Relaxed structures: Ga(010) on LaScO3(001) (orthorhombic perovskite structure)

The metal film is strained to fit the substrate, and the learned potential PET-MAD placed it. DFT then relaxed the substrate's upper half and the film's two nearest planes, with the rest of the film rigid.

The interface (84 Ga, 24 La, 72 O and 24 Sc atoms), relaxed in r2SCAN+rVV10:
204
Lattice="5.7757 8.0714 0 -11.5515 8.0714 0 0 0 32.317" pbc="T T F"
O -2.062 4.114 5.5
O -7.839 8.003 5.502
O -2.063 8.003 5.502
O 3.713 8.003 5.502
O -7.838 12.186 5.5
O -2.062 12.186 5.5
O 0.271 2.022 5.806
O -5.505 10.094 5.806
O 0.271 10.094 5.806
La -8.867 10.095 6.149
La -3.091 10.095 6.149
La 2.684 10.095 6.149
La -3.079 6.058 6.321
La 2.697 6.058 6.321
La -3.079 14.129 6.321
Sc -0.246 3.96 6.371
Sc -6.022 8.155 6.372
Sc -0.246 8.155 6.372
Sc 5.529 8.155 6.372
Sc -6.022 12.032 6.371
Sc -0.246 12.032 6.371
O -5.626 6.058 6.53
O 0.149 6.058 6.53
O -5.627 14.13 6.53
O -4.145 3.757 7.514
O 1.631 3.757 7.514
O -9.921 8.366 7.516
O -4.145 8.366 7.516
O 1.63 8.366 7.516
O -4.145 11.828 7.514
O -1.11 3.684 8.126
O -6.885 8.428 8.128
O -1.109 8.428 8.128
O 4.667 8.428 8.128
O -6.886 11.755 8.126
O -1.11 11.755 8.126
O -8.427 6.056 8.607
O -2.651 6.056 8.607
O 3.124 6.056 8.607
La 0.253 2.021 9.157
Sc -2.899 4.042 9.165
Sc 2.877 4.042 9.165
La -5.967 6.056 9.18
La -0.191 6.056 9.18
Sc -8.675 8.07 9.166
Sc -2.899 8.07 9.166
Sc 2.876 8.07 9.166
La -5.522 10.093 9.157
La 0.253 10.093 9.157
Sc -2.899 12.114 9.165
La -5.967 14.127 9.18
O -8.848 10.092 9.693
O -3.073 10.092 9.693
O 2.703 10.092 9.693
O -4.596 4.453 10.339
O 1.18 4.453 10.339
O -10.371 7.654 10.339
O -4.596 7.654 10.339
O 1.18 7.654 10.339
O -4.596 12.525 10.339
O -1.672 7.607 10.846
O -1.677 12.554 10.847
O -1.702 4.403 10.893
O -7.472 7.715 10.886
O 4.054 7.726 10.877
O -7.484 12.485 10.869
O -0.143 2.037 11.525
O -0.213 10.087 11.509
O -5.898 10.085 11.557
La 2.66 6.053 11.9
Sc 0.008 0.014 12.015
La -2.605 2.029 12.027
Sc 0.01 4.055 12.039
La -3.134 6.055 11.95
Sc -5.754 8.049 12.047
Sc -0.018 8.072 12.018
Sc -5.764 12.114 12.025
Sc -0.023 12.112 12.031
La -3.124 14.135 11.958
La -8.393 10.052 12.063
La -2.698 10.122 12.123
O -5.683 14.149 12.489
O -5.625 6.028 12.631
O 0.206 6.066 12.608
O 1.844 3.773 13.011
O -3.89 8.199 12.96
O -3.923 12.024 12.965
O -3.983 3.654 13.133
O -9.747 8.321 13.072
O 1.776 8.487 13.133
O -1.062 3.687 13.848
O -6.846 8.42 13.827
O -1.114 8.453 13.784
O 4.688 8.475 13.791
O -1.168 11.677 13.752
O -6.839 11.759 13.845
O 3.141 6.053 14.275
O -8.433 6.064 14.426
O -2.613 6.066 14.383
Sc 2.834 4.03 14.692
Sc -2.96 8.124 14.741
Sc -2.907 4.071 14.804
Sc 2.891 8.031 14.76
Sc -8.705 8.101 14.809
O -3.423 10.097 14.758
Sc -2.982 12.07 14.769
La -5.903 14.128 14.787
La -6.026 6.089 14.939
La -0.181 6.056 14.901
La 0.262 10.078 14.875
O -8.886 10.116 15.008
La 0.221 2.001 15.061
La -5.736 10.067 15.196
O 2.819 10.096 15.332
O -4.755 4.226 15.789
O 1.088 7.821 15.839
O 1.163 4.267 15.898
O -10.466 7.818 15.913
O -4.631 7.834 15.948
O -4.797 12.321 15.856
Ga -2.373 1.74 17.201
Ga 4.076 7.151 17.376
Ga -1.712 9.341 17.378
Ga -1.798 12.216 17.421
Ga -7.625 8.416 17.543
Ga -2.04 4.82 17.576
Ga -4.839 4.309 17.683
Ga 1.654 7.953 17.674
Ga -4.404 12.505 17.726
Ga 1.533 3.955 17.753
Ga -10.091 7.493 17.78
Ga -4.071 8.212 17.762
Ga -0.592 2.733 18.581
Ga -5.983 10.144 18.638
Ga -8.141 6.133 19.018
Ga -9.563 9.723 19.03
Ga 2.398 5.999 19.144
Ga -1.857 7.034 19.114
Ga -3.411 10.505 19.089
Ga -7.742 11.838 19.093
Ga -5.999 13.869 19.125
Ga -4.156 6.071 19.24
Ga -0.007 8.745 19.218
Ga -3.701 2.588 19.293
Ga -0.475 0.381 19.369
Ga -0.133 5.176 19.357
Ga -6.112 7.655 19.449
Ga -0.639 11.179 19.401
Ga -2.574 3.123 21.585
Ga -0.239 4.068 21.585
Ga -4.364 5.221 21.585
Ga -8.49 6.374 21.585
Ga 2.377 6.582 21.585
Ga 4.712 7.527 21.585
Ga -1.749 7.735 21.585
Ga 0.586 8.681 21.585
Ga -5.874 8.888 21.585
Ga -3.539 9.834 21.585
Ga -10 10.041 21.585
Ga -7.665 10.987 21.585
Ga -0.924 12.347 21.585
Ga -5.049 13.5 21.585
Ga -0.651 1.762 23.01
Ga 1.964 4.276 23.01
Ga -2.161 5.429 23.01
Ga 0.174 6.374 23.01
Ga -6.287 6.582 23.01
Ga -3.952 7.527 23.01
Ga -10.412 7.735 23.01
Ga -8.077 8.681 23.01
Ga 2.789 8.888 23.01
Ga -1.336 10.041 23.01
Ga 0.999 10.987 23.01
Ga -5.462 11.194 23.01
Ga -3.127 12.14 23.01
Ga -7.252 13.293 23.01
Ga -0.511 2.546 25.367
Ga 1.824 3.492 25.367
Ga -4.637 3.7 25.367
Ga -2.302 4.645 25.367
Ga -6.427 5.798 25.367
Ga 0.314 7.159 25.367
Ga 2.649 8.104 25.367
Ga -3.812 8.312 25.367
Ga -1.477 9.257 25.367
Ga -7.937 9.465 25.367
Ga -5.602 10.41 25.367
Ga -2.986 12.924 25.367
Ga -7.112 14.077 25.367
Ga -4.777 15.022 25.367
Ga -2.714 2.339 26.792
Ga -0.099 4.853 26.792
Ga 2.236 5.798 26.792
Ga -4.224 6.006 26.792
Ga -1.889 6.951 26.792
Ga -8.35 7.159 26.792
Ga -6.015 8.104 26.792
Ga 4.852 8.312 26.792
Ga -10.14 9.257 26.792
Ga 0.727 9.465 26.792
Ga -3.399 10.618 26.792
Ga -1.064 11.563 26.792
Ga -7.525 11.771 26.792
Ga -5.189 12.716 26.792

The strained film alone (84 Ga atoms), relaxed in r2SCAN+rVV10:
84
Lattice="5.7757 8.0714 0 -11.5515 8.0714 0 0 0 32.317" pbc="T T F"
Ga -2.52 2.562 16.78
Ga 4.05 6.139 16.933
Ga -1.27 11.482 16.903
Ga -5.037 14.934 17.283
Ga 2.186 3.975 17.389
Ga 2.595 8.23 17.4
Ga -0.155 3.011 17.512
Ga -4.567 3.866 17.537
Ga -3.339 12.919 17.563
Ga -1.593 9.148 17.879
Ga -5.042 10.968 18.475
Ga 0.518 7.782 18.823
Ga -3.962 8.573 18.878
Ga -2.173 4.298 18.967
Ga -7.679 10.938 19.023
Ga -4.486 5.938 19.115
Ga -8.934 7.363 19.136
Ga 4.623 8.027 19.087
Ga -6.545 8.517 19.106
Ga -10.472 9.442 19.123
Ga -7.06 5.577 19.165
Ga -1.922 6.866 19.229
Ga 0.336 5.107 19.257
Ga 2.909 5.613 19.349
Ga -5.99 13.267 19.254
Ga 2.616 9.94 19.455
Ga 0.048 10.476 19.54
Ga -2.536 11.136 19.594
Ga -2.574 3.123 21.585
Ga -0.239 4.068 21.585
Ga -4.364 5.221 21.585
Ga -8.49 6.374 21.585
Ga 2.377 6.582 21.585
Ga 4.712 7.527 21.585
Ga -1.749 7.735 21.585
Ga 0.586 8.681 21.585
Ga -5.874 8.888 21.585
Ga -3.539 9.834 21.585
Ga -10 10.041 21.585
Ga -7.665 10.987 21.585
Ga -0.924 12.347 21.585
Ga -5.049 13.5 21.585
Ga -0.651 1.762 23.01
Ga 1.964 4.276 23.01
Ga -2.161 5.429 23.01
Ga 0.174 6.374 23.01
Ga -6.287 6.582 23.01
Ga -3.952 7.527 23.01
Ga -10.412 7.735 23.01
Ga -8.077 8.681 23.01
Ga 2.789 8.888 23.01
Ga -1.336 10.041 23.01
Ga 0.999 10.987 23.01
Ga -5.462 11.194 23.01
Ga -3.127 12.14 23.01
Ga -7.252 13.293 23.01
Ga -0.511 2.546 25.367
Ga 1.824 3.492 25.367
Ga -4.637 3.7 25.367
Ga -2.302 4.645 25.367
Ga -6.427 5.798 25.367
Ga 0.314 7.159 25.367
Ga 2.649 8.104 25.367
Ga -3.812 8.312 25.367
Ga -1.477 9.257 25.367
Ga -7.937 9.465 25.367
Ga -5.602 10.41 25.367
Ga -2.986 12.924 25.367
Ga -7.112 14.077 25.367
Ga -4.777 15.022 25.367
Ga -2.714 2.339 26.792
Ga -0.099 4.853 26.792
Ga 2.236 5.798 26.792
Ga -4.224 6.006 26.792
Ga -1.889 6.951 26.792
Ga -8.35 7.159 26.792
Ga -6.015 8.104 26.792
Ga 4.852 8.312 26.792
Ga -10.14 9.257 26.792
Ga 0.727 9.465 26.792
Ga -3.399 10.618 26.792
Ga -1.064 11.563 26.792
Ga -7.525 11.771 26.792
Ga -5.189 12.716 26.792

The substrate's slab alone (24 La, 72 O and 24 Sc atoms), relaxed in r2SCAN+rVV10:
120
Lattice="5.7757 8.0714 0 -11.5515 8.0714 0 0 0 32.317" pbc="T T F"
O -2.062 4.114 5.5
O -7.839 8.003 5.502
O -2.063 8.003 5.502
O 3.713 8.003 5.502
O -7.838 12.186 5.5
O -2.062 12.186 5.5
O 0.271 2.022 5.806
O -5.505 10.094 5.806
O 0.271 10.094 5.806
La -8.867 10.095 6.149
La -3.091 10.095 6.149
La 2.684 10.095 6.149
La -3.079 6.058 6.321
La 2.697 6.058 6.321
La -3.079 14.129 6.321
Sc -0.246 3.96 6.371
Sc -6.022 8.155 6.372
Sc -0.246 8.155 6.372
Sc 5.529 8.155 6.372
Sc -6.022 12.032 6.371
Sc -0.246 12.032 6.371
O -5.626 6.058 6.53
O 0.149 6.058 6.53
O -5.627 14.13 6.53
O -4.145 3.757 7.514
O 1.631 3.757 7.514
O -9.921 8.366 7.516
O -4.145 8.366 7.516
O 1.63 8.366 7.516
O -4.145 11.828 7.514
O -1.11 3.684 8.126
O -6.885 8.428 8.128
O -1.109 8.428 8.128
O 4.667 8.428 8.128
O -6.886 11.755 8.126
O -1.11 11.755 8.126
O -8.427 6.056 8.607
O -2.651 6.056 8.607
O 3.124 6.056 8.607
La 0.253 2.021 9.157
Sc -2.899 4.042 9.165
Sc 2.877 4.042 9.165
La -5.967 6.056 9.18
La -0.191 6.056 9.18
Sc -8.675 8.07 9.166
Sc -2.899 8.07 9.166
Sc 2.876 8.07 9.166
La -5.522 10.093 9.157
La 0.253 10.093 9.157
Sc -2.899 12.114 9.165
La -5.967 14.127 9.18
O -8.848 10.092 9.693
O -3.073 10.092 9.693
O 2.703 10.092 9.693
O -4.596 4.453 10.339
O 1.18 4.453 10.339
O -10.371 7.654 10.339
O -4.596 7.654 10.339
O 1.18 7.654 10.339
O -4.596 12.525 10.339
O -1.699 4.5 10.844
O -7.476 7.611 10.845
O -1.7 7.611 10.845
O 4.076 7.611 10.845
O -7.475 12.572 10.844
O -1.699 12.572 10.844
O -0.204 2.019 11.5
O -5.98 10.091 11.5
O -0.204 10.091 11.5
Sc -0.02 4.046 12.024
La -3.081 6.055 12.012
La 2.694 6.055 12.012
Sc -5.795 8.064 12.024
Sc -0.02 8.064 12.024
Sc 5.756 8.064 12.024
Sc -5.795 12.118 12.024
Sc -0.02 12.118 12.024
La -3.081 14.127 12.012
La -2.646 2.02 12.051
La -8.422 10.092 12.051
La -2.646 10.092 12.051
O -5.537 6.055 12.599
O 0.239 6.055 12.599
O -5.537 14.127 12.599
O -4.014 3.674 13.074
O 1.761 3.674 13.074
O -9.79 8.436 13.073
O -4.014 8.436 13.073
O 1.762 8.436 13.073
O -4.015 11.745 13.074
O -1.278 3.746 13.662
O -7.053 8.363 13.664
O -1.277 8.363 13.664
O 4.498 8.363 13.664
O -7.054 11.817 13.662
O -1.278 11.817 13.662
O -8.521 6.055 14.688
O -2.745 6.055 14.688
O 3.031 6.055 14.688
Sc -3.146 3.959 14.826
Sc 2.63 3.959 14.826
Sc -8.921 8.152 14.826
Sc -3.146 8.152 14.826
Sc 2.63 8.152 14.826
Sc -3.146 12.03 14.826
La -5.974 6.056 14.879
La -0.198 6.056 14.879
La -5.974 14.127 14.879
La -0.209 2.02 15.023
La -5.985 10.091 15.023
La -0.209 10.091 15.023
O -2.622 2.019 15.382
O -8.398 10.091 15.382
O -2.622 10.091 15.382
O -4.965 4.107 15.689
O 0.811 4.107 15.689
O -10.74 8.003 15.69
O -4.964 8.003 15.69
O 0.812 8.003 15.69
O -4.965 12.178 15.689

The strained film alone (84 Ga atoms), relaxed in r2SCAN+rVV10:
84
Lattice="5.7757 8.0714 0 -11.5515 8.0714 0 0 0 32.317" pbc="T T F"
Ga -0.76 1.836 17.538
Ga 1.627 2.766 17.536
Ga -2.498 3.919 17.536
Ga -6.624 5.072 17.536
Ga 0.065 6.448 17.538
Ga 2.452 7.379 17.536
Ga -4.061 7.601 17.538
Ga -1.673 8.532 17.536
Ga -8.186 8.754 17.538
Ga -5.799 9.685 17.536
Ga 0.89 11.06 17.538
Ga -3.236 12.213 17.538
Ga -7.361 13.366 17.538
Ga -4.974 14.297 17.536
Ga -0.354 4.111 19.11
Ga 2.053 5.094 19.108
Ga -4.479 5.264 19.11
Ga -2.073 6.247 19.108
Ga -8.605 6.417 19.11
Ga -6.198 7.4 19.108
Ga 4.597 7.57 19.11
Ga -10.324 8.553 19.108
Ga 0.471 8.723 19.11
Ga 2.878 9.706 19.108
Ga -3.654 9.876 19.11
Ga -1.248 10.859 19.108
Ga -7.78 11.029 19.11
Ga -5.373 12.012 19.108
Ga -2.792 2.395 21.541
Ga -0.457 3.34 21.541
Ga -4.582 4.493 21.541
Ga 2.159 5.854 21.541
Ga 4.494 6.799 21.541
Ga -1.966 7.007 21.541
Ga 0.368 7.952 21.541
Ga -6.092 8.16 21.541
Ga -3.757 9.106 21.541
Ga -10.218 9.313 21.541
Ga -7.883 10.259 21.541
Ga -1.141 11.619 21.541
Ga -5.267 12.772 21.541
Ga -2.932 13.718 21.541
Ga -0.869 1.034 22.965
Ga 1.746 3.548 22.965
Ga -2.379 4.701 22.965
Ga -0.044 5.646 22.965
Ga -6.505 5.854 22.965
Ga -4.17 6.799 22.965
Ga -8.295 7.952 22.965
Ga 2.572 8.16 22.965
Ga -1.554 9.313 22.965
Ga 0.781 10.259 22.965
Ga -5.679 10.466 22.965
Ga -3.344 11.412 22.965
Ga -7.47 12.565 22.965
Ga -4.854 15.079 22.965
Ga -0.729 1.818 25.322
Ga 1.606 2.764 25.322
Ga -2.519 3.917 25.322
Ga -6.645 5.07 25.322
Ga 0.096 6.431 25.322
Ga 2.431 7.376 25.322
Ga -4.029 7.584 25.322
Ga -1.694 8.529 25.322
Ga -8.155 8.737 25.322
Ga -5.82 9.682 25.322
Ga 0.921 11.043 25.322
Ga -3.204 12.196 25.322
Ga -7.33 13.349 25.322
Ga -4.995 14.294 25.322
Ga -0.316 4.124 26.747
Ga 2.019 5.07 26.747
Ga -4.442 5.278 26.747
Ga -2.107 6.223 26.747
Ga -8.567 6.431 26.747
Ga -6.232 7.376 26.747
Ga 4.634 7.584 26.747
Ga -10.358 8.529 26.747
Ga 0.509 8.737 26.747
Ga 2.844 9.682 26.747
Ga -3.617 9.89 26.747
Ga -1.282 10.835 26.747
Ga -7.742 11.043 26.747
Ga -5.407 11.988 26.747
